Relaxed structures: F-43m ZnS(110) on Cmcm BaZnOS(110)

6 cells of ZnS(110) on 3 of BaZnOS(110), with [1-1-2] along [1-10]; the film is strained by +2.1% and −1.7% in the plane and −0.1% along its normal. The learned potential PET-MAD placed the film on the substrate, for up to three pairs of terminations. DFT then relaxed up to 6 Å on each side of the interface, with the rest of the substrate held and the rest of the film rigid, and the same atoms of each slab alone.

The interface (30 Ba, 30 O, 90 S and 90 Zn atoms), relaxed in r2SCAN+rVV10:
240
Lattice="0 6.7132 0 -18.283 0 0 0 0 50.4" pbc="T T F"
S -16.76 3.465 6.799
S -10.666 3.465 6.799
S -4.572 3.465 6.799
Ba -13.713 2.953 7.38
Ba -7.618 2.953 7.38
Ba -1.524 2.953 7.38
Ba -16.76 0.067 8.043
Ba -10.665 0.067 8.043
Ba -4.571 0.067 8.043
S -13.714 6.024 8.133
S -7.619 6.024 8.133
S -1.525 6.024 8.133
Zn -16.76 3.237 9.062
Zn -10.666 3.237 9.062
Zn -4.571 3.237 9.062
O -15.222 2.078 9.544
O -12.211 2.082 9.545
O -9.127 2.078 9.544
O -6.116 2.082 9.545
O -3.033 2.078 9.544
O -0.022 2.082 9.545
Zn -13.713 0.824 9.867
Zn -7.619 0.824 9.867
Zn -1.525 0.824 9.867
S -16.759 5.017 10.618
S -10.665 5.017 10.618
S -4.571 5.017 10.618
Ba -13.712 3.988 10.993
Ba -7.618 3.988 10.993
Ba -1.523 3.988 10.993
Ba -16.761 1.367 11.771
Ba -10.666 1.367 11.771
Ba -4.572 1.367 11.771
S -13.714 0.287 12.121
S -7.62 0.287 12.121
S -1.526 0.287 12.121
Zn -16.759 4.467 12.885
Zn -10.665 4.467 12.885
Zn -4.571 4.467 12.885
O -15.236 3.259 13.255
O -12.189 3.259 13.255
O -9.142 3.259 13.255
O -6.094 3.259 13.255
O -3.047 3.259 13.255
O 0 3.259 13.255
Zn -13.712 2.05 13.625
Zn -7.618 2.05 13.625
Zn -1.524 2.05 13.625
S -16.759 6.209 14.408
S -10.665 6.209 14.408
S -4.571 6.209 14.408
Ba -13.712 5.146 14.733
Ba -7.618 5.146 14.733
Ba -1.524 5.146 14.733
Ba -16.759 2.523 15.537
Ba -10.665 2.523 15.537
Ba -4.571 2.523 15.537
S -13.712 1.46 15.862
S -7.618 1.46 15.862
S -1.524 1.46 15.862
Zn -16.759 5.619 16.645
Zn -10.665 5.619 16.645
Zn -4.571 5.619 16.645
O -15.236 4.41 17.015
O -12.189 4.41 17.015
O -9.142 4.41 17.015
O -6.094 4.41 17.015
O -3.047 4.41 17.015
O 0 4.41 17.015
Zn -13.712 3.202 17.385
Zn -7.618 3.202 17.385
Zn -1.524 3.202 17.385
S -16.759 0.647 18.167
S -10.665 0.647 18.167
S -4.571 0.647 18.167
Ba -13.712 6.297 18.493
Ba -7.618 6.297 18.493
Ba -1.524 6.297 18.493
Ba -16.759 3.675 19.296
Ba -10.665 3.675 19.296
Ba -4.571 3.675 19.296
S -13.712 2.611 19.622
S -7.618 2.611 19.622
S -1.524 2.611 19.622
Zn -16.767 0.01 20.379
Zn -4.565 -0.001 20.45
Zn -10.677 0.069 20.399
O -9.248 5.5 20.591
O -18.261 5.48 20.704
O -6.035 5.492 20.674
O -15.251 5.544 20.781
O -3.023 5.536 20.812
O -12.226 5.594 20.782
Zn -13.725 4.364 21.119
Zn -1.53 4.327 21.2
Zn -7.652 4.548 21.151
S -16.638 1.761 21.868
Ba -1.48 0.761 22.079
S -4.528 1.675 22.135
Ba -13.682 0.778 22.244
S -10.703 1.645 22.16
Ba -7.602 1.219 22.538
Ba -16.767 4.58 22.906
Ba -10.76 4.721 22.953
S -13.765 3.736 23.326
Ba -4.651 4.593 23.265
S -1.443 3.53 23.391
S -7.765 4.573 23.441
O -18.189 6.503 23.752
Zn -16.697 0.835 23.991
Zn -4.291 0.904 24.308
Zn -10.828 1.164 24.521
Zn -1.265 5.442 24.56
O -3.121 6.08 24.633
O -12.053 6.172 24.604
O -15.012 0.371 24.722
Zn -13.9 5.468 24.791
O -6.137 0.537 24.905
O -8.967 1.511 24.942
Zn -7.852 6.484 25.277
Zn -14.577 1.548 26.248
Zn -8.496 2.978 26.153
S -6.321 3.711 26.321
S -15.457 3.793 26.273
S -12.268 1.748 26.376
S -3.348 1.768 26.39
Zn -11.572 6.176 26.535
Zn -5.691 1.536 26.584
S -9.366 5.447 26.594
Zn -2.818 6.273 26.617
S -0.419 5.901 26.701
Zn -17.59 3.991 26.982
S -15.448 0.421 28.211
S -9.353 2.397 28.319
Zn -11.627 2.711 28.346
Zn -2.651 2.765 28.334
Zn -5.768 4.741 28.272
Zn -14.767 4.88 28.288
S -12.457 4.913 28.284
Zn -8.741 0.148 28.387
S -6.421 0.279 28.375
Zn -17.748 0.419 28.408
S -0.311 2.57 28.399
S -3.441 4.926 28.357
Zn -14.774 1.486 30.192
S -12.459 1.519 30.199
Zn -5.658 1.468 30.214
S -3.331 1.52 30.202
Zn -8.679 3.624 30.173
S -15.508 3.73 30.186
S -6.38 3.679 30.246
Zn -11.754 6.003 30.233
Zn -2.62 6.01 30.231
Zn -17.825 3.75 30.275
S -9.453 5.835 30.309
S -0.284 5.957 30.251
Zn -17.835 0.366 32.119
S -15.52 0.352 32.119
Zn -8.694 0.366 32.119
S -6.378 0.352 32.119
Zn -11.741 2.604 32.119
S -9.425 2.59 32.119
Zn -2.599 2.604 32.119
S -0.284 2.59 32.119
Zn -14.788 4.842 32.119
S -12.473 4.827 32.119
Zn -5.647 4.842 32.119
S -3.331 4.827 32.119
Zn -14.788 1.485 34.016
S -12.473 1.471 34.016
Zn -5.647 1.485 34.016
S -3.331 1.471 34.016
Zn -17.835 3.723 34.016
S -15.52 3.709 34.016
Zn -8.694 3.723 34.016
S -6.378 3.709 34.016
S -9.425 5.946 34.016
S -0.284 5.946 34.016
Zn -11.741 5.961 34.016
Zn -2.599 5.961 34.016
Zn -17.835 0.366 35.913
S -15.52 0.352 35.913
Zn -8.694 0.366 35.913
S -6.378 0.352 35.913
Zn -11.741 2.604 35.913
S -9.425 2.59 35.913
Zn -2.599 2.604 35.913
S -0.284 2.59 35.913
Zn -14.788 4.842 35.913
S -12.473 4.827 35.913
Zn -5.647 4.842 35.913
S -3.331 4.827 35.913
Zn -14.788 1.485 37.81
S -12.473 1.471 37.81
Zn -5.647 1.485 37.81
S -3.331 1.471 37.81
Zn -17.835 3.723 37.81
S -15.52 3.709 37.81
Zn -8.694 3.723 37.81
S -6.378 3.709 37.81
S -9.425 5.946 37.81
S -0.284 5.946 37.81
Zn -11.741 5.961 37.81
Zn -2.599 5.961 37.81
Zn -17.831 0.377 39.676
S -15.51 0.366 39.725
Zn -8.689 0.377 39.676
S -6.368 0.366 39.725
Zn -11.736 2.614 39.676
S -9.415 2.604 39.725
Zn -2.595 2.614 39.676
S -0.274 2.604 39.725
S -12.462 4.842 39.725
S -3.321 4.842 39.725
Zn -14.783 4.852 39.676
Zn -5.642 4.852 39.676
S -12.472 1.471 41.58
S -3.331 1.471 41.58
S -15.519 3.709 41.58
S -6.378 3.709 41.58
S -9.425 5.946 41.58
S -0.283 5.946 41.58
Zn -14.788 1.481 41.681
Zn -5.647 1.481 41.681
Zn -17.836 3.718 41.681
Zn -8.694 3.718 41.681
Zn -11.741 5.956 41.681
Zn -2.6 5.956 41.681
Zn -17.634 0.694 43.046
Zn -8.493 0.694 43.046
Zn -11.54 2.931 43.046
Zn -2.398 2.931 43.046
Zn -14.587 5.169 43.046
Zn -5.446 5.169 43.046
S -15.48 0.434 43.614
S -6.338 0.434 43.614
S -9.385 2.671 43.614
S -0.244 2.671 43.614
S -12.432 4.909 43.614
S -3.291 4.909 43.614

The strained slab of F-43m ZnS(110) alone (60 S and 60 Zn atoms), relaxed in r2SCAN+rVV10:
120
Lattice="0 6.7132 0 -18.283 0 0 0 0 30.72" pbc="T T F"
S -12.434 1.557 6.709
S -3.292 1.555 6.71
S -15.482 3.795 6.71
S -6.339 3.793 6.709
S -9.386 6.032 6.709
S -0.245 6.033 6.708
Zn -14.588 1.818 7.278
Zn -5.445 1.817 7.277
Zn -17.635 4.056 7.277
Zn -8.493 4.055 7.278
Zn -11.539 6.294 7.278
Zn -2.399 6.292 7.277
Zn -17.837 0.366 8.644
Zn -8.695 0.367 8.644
Zn -11.743 2.604 8.644
Zn -2.601 2.604 8.644
Zn -14.789 4.842 8.644
Zn -5.648 4.842 8.644
S -15.52 0.357 8.747
S -6.379 0.357 8.747
S -9.427 2.595 8.747
S -0.285 2.595 8.747
S -12.473 4.833 8.746
S -3.332 4.832 8.746
Zn -14.784 1.501 10.649
S -12.464 1.49 10.602
Zn -5.643 1.501 10.648
S -3.322 1.491 10.602
Zn -17.832 3.739 10.648
S -15.511 3.728 10.602
Zn -8.69 3.739 10.648
S -6.37 3.728 10.602
Zn -11.737 5.976 10.648
S -9.417 5.966 10.602
Zn -2.596 5.976 10.648
S -0.276 5.966 10.602
Zn -17.837 0.368 12.516
S -15.522 0.354 12.517
Zn -8.696 0.368 12.516
S -6.38 0.354 12.517
Zn -11.743 2.606 12.516
S -9.428 2.592 12.517
Zn -2.602 2.606 12.516
S -0.286 2.592 12.517
Zn -14.79 4.844 12.516
S -12.475 4.829 12.517
Zn -5.649 4.844 12.516
S -3.333 4.829 12.517
Zn -14.79 1.487 14.413
S -12.475 1.473 14.413
Zn -5.649 1.487 14.413
S -3.333 1.473 14.413
Zn -17.837 3.725 14.413
S -15.522 3.711 14.413
Zn -8.696 3.725 14.413
S -6.38 3.711 14.413
S -9.428 5.948 14.413
S -0.286 5.948 14.413
Zn -11.743 5.963 14.413
Zn -2.602 5.963 14.413
Zn -17.837 0.368 16.31
S -15.522 0.354 16.31
Zn -8.696 0.368 16.31
S -6.38 0.354 16.31
Zn -11.743 2.606 16.31
S -9.428 2.592 16.31
Zn -2.602 2.606 16.31
S -0.286 2.592 16.31
Zn -14.79 4.844 16.31
S -12.475 4.829 16.31
Zn -5.649 4.844 16.31
S -3.333 4.829 16.31
Zn -14.79 1.487 18.207
S -12.475 1.473 18.207
Zn -5.649 1.487 18.207
S -3.333 1.473 18.207
Zn -17.837 3.725 18.207
S -15.522 3.711 18.207
Zn -8.696 3.725 18.207
S -6.38 3.711 18.207
S -9.428 5.948 18.207
S -0.286 5.948 18.207
Zn -11.743 5.963 18.207
Zn -2.602 5.963 18.207
Zn -17.833 0.378 20.073
S -15.512 0.368 20.122
Zn -8.691 0.378 20.073
S -6.37 0.368 20.122
Zn -11.738 2.616 20.073
S -9.417 2.606 20.122
Zn -2.597 2.616 20.073
S -0.276 2.606 20.122
S -12.464 4.843 20.122
S -3.323 4.843 20.122
Zn -14.786 4.854 20.073
Zn -5.644 4.854 20.073
S -12.474 1.473 21.977
S -3.333 1.473 21.977
S -15.521 3.71 21.977
S -6.38 3.71 21.977
S -9.427 5.948 21.977
S -0.285 5.948 21.977
Zn -14.791 1.482 22.078
Zn -5.649 1.482 22.078
Zn -17.838 3.72 22.078
Zn -8.696 3.72 22.078
Zn -11.743 5.958 22.078
Zn -2.602 5.958 22.078
Zn -17.636 0.696 23.443
Zn -8.495 0.696 23.443
Zn -11.542 2.933 23.443
Zn -2.4 2.933 23.443
Zn -14.589 5.171 23.443
Zn -5.448 5.171 23.443
S -15.482 0.435 24.012
S -6.34 0.435 24.012
S -9.387 2.673 24.012
S -0.246 2.673 24.012
S -12.434 4.911 24.012
S -3.293 4.911 24.012

The interface (30 Ba, 30 O, 90 S and 90 Zn atoms), relaxed in r2SCAN+rVV10:
240
Lattice="0 6.7132 0 -18.283 0 0 0 0 50.4" pbc="T T F"
Zn -16.76 2.069 6.593
Zn -10.665 2.069 6.593
Zn -4.571 2.069 6.593
O -15.213 1.114 6.955
O -12.207 1.108 6.958
O -9.119 1.114 6.955
O -6.113 1.108 6.958
O -3.025 1.114 6.955
O -0.018 1.108 6.958
Zn -13.713 0.054 7.193
Zn -7.619 0.054 7.193
Zn -1.524 0.054 7.193
S -16.761 4.039 7.683
S -10.666 4.039 7.683
S -4.572 4.039 7.683
Ba -13.712 2.984 8.11
Ba -7.618 2.984 8.11
Ba -1.523 2.984 8.11
Ba -16.76 0.135 8.963
Ba -10.666 0.135 8.963
Ba -4.572 0.135 8.963
S -13.716 5.845 9.283
S -7.622 5.845 9.283
S -1.527 5.845 9.283
Zn -16.759 3.32 9.942
Zn -10.665 3.32 9.942
Zn -4.571 3.32 9.942
O -15.229 2.145 10.379
O -12.195 2.144 10.379
O -9.134 2.145 10.379
O -6.101 2.144 10.379
O -3.04 2.145 10.379
O -0.007 2.144 10.379
Zn -13.713 0.936 10.74
Zn -7.618 0.936 10.74
Zn -1.524 0.936 10.74
S -16.759 5.057 11.537
S -10.665 5.057 11.537
S -4.571 5.057 11.537
Ba -13.712 3.994 11.862
Ba -7.618 3.994 11.862
Ba -1.524 3.994 11.862
Ba -16.759 1.372 12.666
Ba -10.665 1.372 12.666
Ba -4.571 1.372 12.666
S -13.712 0.308 12.991
S -7.618 0.308 12.991
S -1.524 0.308 12.991
Zn -16.759 4.467 13.774
Zn -10.665 4.467 13.774
Zn -4.571 4.467 13.774
O -15.236 3.259 14.144
O -12.189 3.259 14.144
O -9.142 3.259 14.144
O -6.094 3.259 14.144
O -3.047 3.259 14.144
O 0 3.259 14.144
Zn -13.712 2.05 14.514
Zn -7.618 2.05 14.514
Zn -1.524 2.05 14.514
S -16.759 6.209 15.296
S -10.665 6.209 15.296
S -4.571 6.209 15.296
Ba -13.712 5.146 15.622
Ba -7.618 5.146 15.622
Ba -1.524 5.146 15.622
Ba -16.759 2.523 16.425
Ba -10.665 2.523 16.425
Ba -4.571 2.523 16.425
S -13.712 1.46 16.751
S -7.618 1.46 16.751
S -1.524 1.46 16.751
Zn -16.759 5.619 17.533
Zn -10.665 5.619 17.533
Zn -4.571 5.619 17.533
O -15.236 4.41 17.904
O -12.189 4.41 17.904
O -9.142 4.41 17.904
O -6.094 4.41 17.904
O -3.047 4.41 17.904
O 0 4.41 17.904
Zn -13.712 3.202 18.274
Zn -7.618 3.202 18.274
Zn -1.524 3.202 18.274
S -16.725 0.687 18.977
S -4.614 0.677 19.038
S -10.664 0.635 19.069
Ba -13.713 6.296 19.342
Ba -7.624 6.308 19.415
Ba -1.527 6.341 19.37
Ba -16.783 3.645 20.142
Ba -10.655 3.64 20.185
Ba -4.56 3.693 20.184
S -13.701 2.559 20.488
S -7.61 2.663 20.585
S -1.545 2.678 20.566
Zn -16.757 0.138 21.207
Zn -10.683 0.065 21.327
Zn -4.576 0.172 21.308
O -18.181 5.534 21.413
O -3.105 5.588 21.515
O -15.216 5.592 21.62
O -12.188 5.496 21.676
O -9.196 5.524 21.653
O -6.107 5.641 21.723
Zn -13.742 4.335 21.929
Zn -1.491 4.583 22.028
Zn -7.628 4.469 22.101
S -16.75 1.702 22.863
S -10.707 1.588 23.019
S -4.564 1.716 23.02
Ba -13.758 0.75 23.115
Ba -7.638 0.908 23.264
Ba -1.472 1.116 23.285
Ba -16.708 4.781 23.712
Ba -10.754 4.621 23.835
Ba -4.485 4.793 23.77
S -13.794 3.67 24.143
S -1.396 4.785 24.288
S -7.719 4.081 24.433
S -8.594 0.736 26.474
S -17.869 1.021 26.513
Zn -13.844 3.57 26.498
Zn -7.783 5.227 26.492
S -14.821 5.696 26.549
S -2.677 2.969 26.628
S -11.556 3.229 26.655
S -5.472 5.434 26.7
Zn -10.719 1.188 27.024
Zn -1.712 1.05 27.222
Zn -4.789 3.364 27.224
Zn -16.963 5.807 27.211
Zn -8.012 1.901 28.425
Zn -17.001 2.084 28.414
S -14.702 2.21 28.356
Zn -1.874 4.141 28.451
S -8.599 4.18 28.461
S -11.722 6.502 28.529
Zn -14.048 6.674 28.49
S -17.847 4.258 28.571
Zn -10.911 4.285 28.569
Zn -4.888 6.49 28.617
S -5.708 1.933 28.663
S -2.582 6.35 28.694
S -17.754 0.936 30.373
S -8.681 0.853 30.419
S -11.72 3.143 30.441
S -2.567 3.091 30.441
Zn -14.049 3.183 30.39
Zn -7.955 5.332 30.385
S -14.752 5.435 30.388
Zn -10.993 0.92 30.454
Zn -1.784 0.899 30.495
Zn -4.885 3.141 30.486
S -5.636 5.336 30.481
Zn -17.066 5.409 30.478
Zn -17.078 2.018 32.329
S -14.762 2.004 32.33
Zn -7.936 2.018 32.329
S -5.621 2.004 32.33
S -17.809 4.242 32.33
S -8.668 4.242 32.33
Zn -10.983 4.256 32.329
Zn -1.842 4.256 32.329
Zn -14.031 6.494 32.329
S -11.715 6.48 32.33
Zn -4.889 6.494 32.329
S -2.574 6.48 32.33
S -17.809 0.885 34.226
Zn -10.983 0.9 34.226
S -8.668 0.885 34.226
Zn -1.842 0.9 34.226
Zn -14.031 3.137 34.226
S -11.715 3.123 34.226
Zn -4.889 3.137 34.226
S -2.574 3.123 34.226
Zn -17.078 5.375 34.226
S -14.762 5.361 34.226
Zn -7.936 5.375 34.226
S -5.621 5.361 34.226
Zn -17.078 2.018 36.123
S -14.762 2.004 36.123
Zn -7.936 2.018 36.123
S -5.621 2.004 36.123
S -17.809 4.242 36.123
S -8.668 4.242 36.123
Zn -10.983 4.256 36.123
Zn -1.842 4.256 36.123
Zn -14.031 6.494 36.123
S -11.715 6.48 36.123
Zn -4.889 6.494 36.123
S -2.574 6.48 36.123
S -17.809 0.885 38.02
Zn -10.983 0.9 38.02
S -8.668 0.885 38.02
Zn -1.842 0.9 38.02
Zn -14.031 3.137 38.02
S -11.715 3.123 38.02
Zn -4.889 3.137 38.02
S -2.574 3.123 38.02
Zn -17.078 5.375 38.02
S -14.762 5.361 38.02
Zn -7.936 5.375 38.02
S -5.621 5.361 38.02
Zn -17.073 2.029 39.887
S -14.752 2.018 39.935
Zn -7.932 2.029 39.887
S -5.611 2.018 39.935
S -17.799 4.256 39.935
Zn -10.979 4.266 39.887
S -8.658 4.256 39.935
Zn -1.837 4.266 39.887
Zn -14.026 6.504 39.887
S -11.705 6.494 39.935
Zn -4.884 6.504 39.887
S -2.563 6.494 39.935
S -17.809 0.885 41.79
S -8.667 0.885 41.79
S -11.714 3.123 41.79
S -2.573 3.123 41.79
S -14.762 5.361 41.79
S -5.62 5.361 41.79
Zn -10.984 0.895 41.891
Zn -1.842 0.895 41.891
Zn -14.031 3.133 41.891
Zn -4.889 3.133 41.891
Zn -17.078 5.37 41.891
Zn -7.936 5.37 41.891
Zn -13.829 0.108 43.256
Zn -4.688 0.108 43.256
Zn -16.877 2.346 43.256
Zn -7.735 2.346 43.256
Zn -10.782 4.584 43.256
Zn -1.641 4.584 43.256
S -14.722 2.086 43.825
S -5.58 2.086 43.825
S -17.769 4.324 43.825
S -8.628 4.324 43.825
S -11.675 6.561 43.825
S -2.533 6.561 43.825

The interface (30 Ba, 30 O, 90 S and 90 Zn atoms), relaxed in r2SCAN+rVV10:
240
Lattice="0 6.7132 0 -18.283 0 0 0 0 50.4" pbc="T T F"
Ba -16.757 0.262 6.519
Ba -10.663 0.262 6.519
Ba -4.569 0.262 6.519
S -13.714 5.927 6.537
S -7.62 5.927 6.537
S -1.526 5.927 6.537
O -18.199 2.05 7.933
O -15.323 2.047 7.927
O -12.105 2.05 7.933
O -9.228 2.047 7.927
O -6.01 2.05 7.933
O -3.134 2.047 7.927
Zn -16.758 3.242 7.854
Zn -10.664 3.242 7.854
Zn -4.57 3.242 7.854
Zn -13.712 0.891 8.045
Zn -7.617 0.891 8.045
Zn -1.523 0.891 8.045
S -16.759 5.123 8.999
S -10.664 5.123 8.999
S -4.57 5.123 8.999
Ba -13.712 4.001 9.127
Ba -7.618 4.001 9.127
Ba -1.523 4.001 9.127
Ba -16.761 1.305 10.272
Ba -10.666 1.305 10.272
Ba -4.572 1.305 10.272
S -13.715 0.315 10.413
S -7.621 0.315 10.413
S -1.527 0.315 10.413
Zn -16.759 4.447 11.249
Zn -10.665 4.447 11.249
Zn -4.57 4.447 11.249
O -15.236 3.259 11.587
O -12.189 3.259 11.587
O -9.142 3.259 11.587
O -6.094 3.259 11.587
O -3.047 3.259 11.587
O 0 3.259 11.587
Zn -13.712 2.05 11.957
Zn -7.618 2.05 11.957
Zn -1.524 2.05 11.957
S -16.759 6.209 12.74
S -10.665 6.209 12.74
S -4.571 6.209 12.74
Ba -13.712 5.146 13.066
Ba -7.618 5.146 13.066
Ba -1.524 5.146 13.066
Ba -16.759 2.523 13.869
Ba -10.665 2.523 13.869
Ba -4.571 2.523 13.869
S -13.712 1.46 14.194
S -7.618 1.46 14.194
S -1.524 1.46 14.194
Zn -16.759 5.619 14.977
Zn -10.665 5.619 14.977
Zn -4.571 5.619 14.977
O -15.236 4.41 15.347
O -12.189 4.41 15.347
O -9.142 4.41 15.347
O -6.094 4.41 15.347
O -3.047 4.41 15.347
O 0 4.41 15.347
Zn -13.712 3.202 15.717
Zn -7.618 3.202 15.717
Zn -1.524 3.202 15.717
S -16.759 0.647 16.499
S -10.665 0.647 16.499
S -4.571 0.647 16.499
Ba -13.712 6.297 16.825
Ba -7.618 6.297 16.825
Ba -1.524 6.297 16.825
Ba -16.759 3.675 17.628
Ba -10.665 3.675 17.628
Ba -4.571 3.675 17.628
S -13.712 2.611 17.954
S -7.618 2.611 17.954
S -1.524 2.611 17.954
Zn -16.759 0.057 18.736
Zn -10.665 0.057 18.736
Zn -4.571 0.057 18.736
O -18.28 5.543 19.127
O -15.247 5.549 19.1
O -12.207 5.555 19.078
O -9.132 5.554 19.066
O -6.089 5.554 19.081
O -3.036 5.558 19.103
Zn -7.619 4.368 19.449
Zn -13.718 4.367 19.457
Zn -1.525 4.365 19.476
S -10.681 1.798 20.203
S -16.772 1.771 20.343
S -4.556 1.774 20.319
Ba -13.729 0.788 20.427
Ba -7.622 0.787 20.429
Ba -1.514 0.799 20.466
Ba -16.788 4.815 21.517
Ba -10.644 4.791 21.479
Ba -4.594 4.88 21.469
S -13.772 3.667 21.703
S -7.572 3.673 21.669
S -1.556 3.685 21.758
Zn -10.616 1.162 22.491
O -9.049 0.001 22.637
O -15.138 0.004 22.703
O -12.23 0.012 22.693
O -6.212 0.058 22.72
Zn -4.637 1.184 22.707
O -0.113 6.712 22.699
O -3.009 0.081 22.837
Zn -16.759 1.069 22.78
Zn -13.683 5.549 22.843
Zn -7.617 5.521 22.88
Zn -1.58 5.565 22.924
S -10.543 2.897 23.896
S -4.748 3.088 24.076
Ba -13.446 1.805 24.151
Ba -7.719 1.78 24.166
Ba -1.615 1.795 24.253
S -16.861 2.579 24.504
Zn -4.787 3.017 26.428
Zn -16.994 1.269 26.456
S -8.724 5.462 26.55
S -17.889 5.784 26.463
S -5.726 0.887 26.655
S -14.721 0.979 26.837
S -11.922 3.294 26.788
S -2.533 3.379 26.791
Zn -10.872 5.234 27.163
Zn -1.673 5.41 27.191
Zn -7.821 0.63 27.412
Zn -14.039 3.018 27.458
S -5.628 4.327 28.428
Zn -17.293 4.619 28.428
S -17.821 2.314 28.498
Zn -7.916 4.401 28.509
Zn -11.105 2.187 28.635
Zn -4.984 6.577 28.582
S -2.675 0.064 28.679
S -8.788 2.22 28.672
Zn -1.841 2.262 28.667
Zn -14.083 6.638 28.732
S -11.766 6.672 28.682
S -14.982 4.525 28.772
Zn -17.189 1.167 30.439
S -5.692 1.075 30.495
S -11.807 3.348 30.543
Zn -4.986 3.33 30.454
S -2.657 3.369 30.547
S -8.697 5.542 30.461
S -17.894 5.633 30.488
S -14.855 1.122 30.562
Zn -7.997 1.07 30.583
Zn -14.13 3.32 30.589
Zn -11.014 5.546 30.581
Zn -1.914 5.581 30.553
S -11.794 0.001 32.419
S -2.653 0.001 32.419
S -17.889 2.238 32.419
Zn -11.063 2.224 32.419
S -8.747 2.238 32.419
Zn -1.921 2.224 32.419
Zn -17.157 4.462 32.419
S -14.842 4.476 32.419
Zn -8.016 4.462 32.419
S -5.7 4.476 32.419
Zn -14.11 6.7 32.419
Zn -4.968 6.7 32.419
Zn -17.157 1.105 34.316
S -14.842 1.119 34.316
Zn -8.016 1.105 34.316
S -5.7 1.119 34.316
Zn -14.11 3.343 34.316
Zn -4.968 3.343 34.316
S -11.794 3.357 34.316
S -2.653 3.357 34.316
S -17.889 5.595 34.316
Zn -11.063 5.581 34.316
S -8.747 5.595 34.316
Zn -1.921 5.581 34.316
S -11.794 0.001 36.213
S -2.653 0.001 36.213
S -17.889 2.238 36.213
Zn -11.063 2.224 36.213
S -8.747 2.238 36.213
Zn -1.921 2.224 36.213
Zn -17.157 4.462 36.213
S -14.842 4.476 36.213
Zn -8.016 4.462 36.213
S -5.7 4.476 36.213
Zn -14.11 6.7 36.213
Zn -4.968 6.7 36.213
Zn -17.157 1.105 38.109
S -14.842 1.119 38.109
Zn -8.016 1.105 38.109
S -5.7 1.119 38.109
Zn -14.11 3.343 38.109
Zn -4.968 3.343 38.109
S -11.794 3.357 38.109
S -2.653 3.357 38.109
S -17.889 5.595 38.109
Zn -11.063 5.581 38.109
S -8.747 5.595 38.109
Zn -1.921 5.581 38.109
S -17.879 2.224 40.025
Zn -11.058 2.214 39.976
S -8.737 2.224 40.025
Zn -1.917 2.214 39.976
Zn -17.152 4.452 39.976
S -14.831 4.462 40.025
Zn -8.011 4.452 39.976
S -5.69 4.462 40.025
Zn -14.105 6.689 39.976
S -11.784 6.7 40.025
Zn -4.964 6.689 39.976
S -2.643 6.7 40.025
S -14.841 1.12 41.88
S -5.699 1.12 41.88
S -11.794 3.357 41.88
S -2.652 3.357 41.88
S -17.888 5.595 41.88
S -8.747 5.595 41.88
Zn -17.157 1.11 41.981
Zn -8.016 1.11 41.981
Zn -14.11 3.348 41.981
Zn -4.969 3.348 41.981
Zn -11.063 5.585 41.981
Zn -1.922 5.585 41.981
Zn -10.862 1.897 43.346
Zn -1.72 1.897 43.346
Zn -16.956 4.135 43.346
Zn -7.814 4.135 43.346
Zn -13.909 6.372 43.346
Zn -4.767 6.372 43.346
S -17.849 2.157 43.914
S -8.707 2.157 43.914
S -14.801 4.395 43.914
S -5.66 4.395 43.914
S -11.754 6.632 43.914
S -2.613 6.632 43.914
